Relaxed structures: In0.5Ga0.5As0.5P0.5/AlAs on GaAs(001)

Each layer is strained to the substrate's lattice, and an alloy is one quasirandom cell.

A superlattice of the two layers (Al24As36Ga12In12P12), relaxed in r2SCAN:
96
Lattice="7.9917 0 0 0 7.9917 0 0 0 34.6351" pbc="T T T"
Ga 4.02 0.018 0.657
In 7.967 0.019 0.687
Ga 4.05 3.976 0.677
Ga 7.925 3.959 0.665
As 1.987 3.983 1.996
As 2.11 0.008 2.132
P 5.99 3.905 2.064
As 5.879 0.101 2.216
Ga 5.955 2.1 3.621
In 5.982 5.909 3.619
In 2.031 2.044 3.71
In 2.003 5.947 3.678
P 7.856 2.025 5.02
P 4.128 2.129 5.143
P 7.97 5.981 5.152
As 4.013 5.872 5.3
In 7.895 0.043 6.595
In 7.955 3.96 6.647
In 4.076 0.093 6.654
Ga 4.045 3.899 6.705
P 2.095 3.869 8.038
As 1.973 0.124 8.157
P 5.905 3.975 8.158
P 6.005 0.01 8.275
Ga 6.009 2.032 9.537
In 2.044 5.91 9.536
Ga 5.956 5.954 9.504
Ga 1.984 2.092 9.573
P 7.976 2.127 10.856
As 4.014 2.018 10.98
As 7.877 5.859 10.971
As 4.12 5.978 11.102
In 7.965 0.078 12.326
Ga 4.047 0.043 12.429
Ga 7.897 3.897 12.411
Ga 4.084 3.951 12.481
As 1.974 3.968 13.735
As 2.075 0.016 13.818
As 5.941 0.126 13.943
P 6.012 3.86 13.881
In 6.03 5.935 15.339
In 2.011 2.02 15.439
Ga 5.989 2.053 15.432
In 1.962 5.964 15.378
P 4.1 2.025 16.889
P 7.894 2.011 16.867
P 7.98 5.987 16.947
As 4.009 5.975 16.955
Al 7.962 0.02 18.202
Al 4.026 0.061 18.239
Al 7.972 3.982 18.222
Al 4.018 3.939 18.285
As 1.989 0.031 19.613
As 1.983 3.97 19.644
As 6.005 0.012 19.673
As 6.011 3.989 19.69
Al 1.997 6.002 21.029
Al 1.986 1.993 21.08
Al 6.006 1.997 21.1
Al 5.997 5.999 21.08
As 0.005 1.996 22.515
As 3.991 1.997 22.494
As 0.014 5.998 22.481
As 3.984 5.997 22.477
Al 0.005 4.004 23.912
Al 3.991 4.001 23.906
Al 0.004 7.985 23.913
Al 3.992 7.99 23.907
As 1.999 3.998 25.333
As 5.993 4 25.328
As 1.998 7.991 25.329
As 5.994 7.99 25.324
Al 1.995 1.996 26.747
Al 5.996 1.995 26.748
Al 1.995 5.998 26.747
Al 5.995 5.998 26.748
As 0.002 1.994 28.176
As 3.992 1.988 28.163
As 0.001 5.997 28.171
As 3.993 6.005 28.157
Al 0.003 3.999 29.59
Al 3.991 4.001 29.554
Al 0.006 7.988 29.602
Al 3.987 7.987 29.597
As 2.018 4.007 30.992
As 5.972 4 30.974
As 1.999 7.979 31.043
As 5.99 7.985 31.008
Al 2.016 2.02 32.419
Al 5.972 2.011 32.395
Al 5.977 5.977 32.415
Al 2.013 5.968 32.466
As 7.979 2.081 33.762
As 7.964 5.898 33.818
As 4.005 2.003 33.851
As 4.023 5.988 33.892
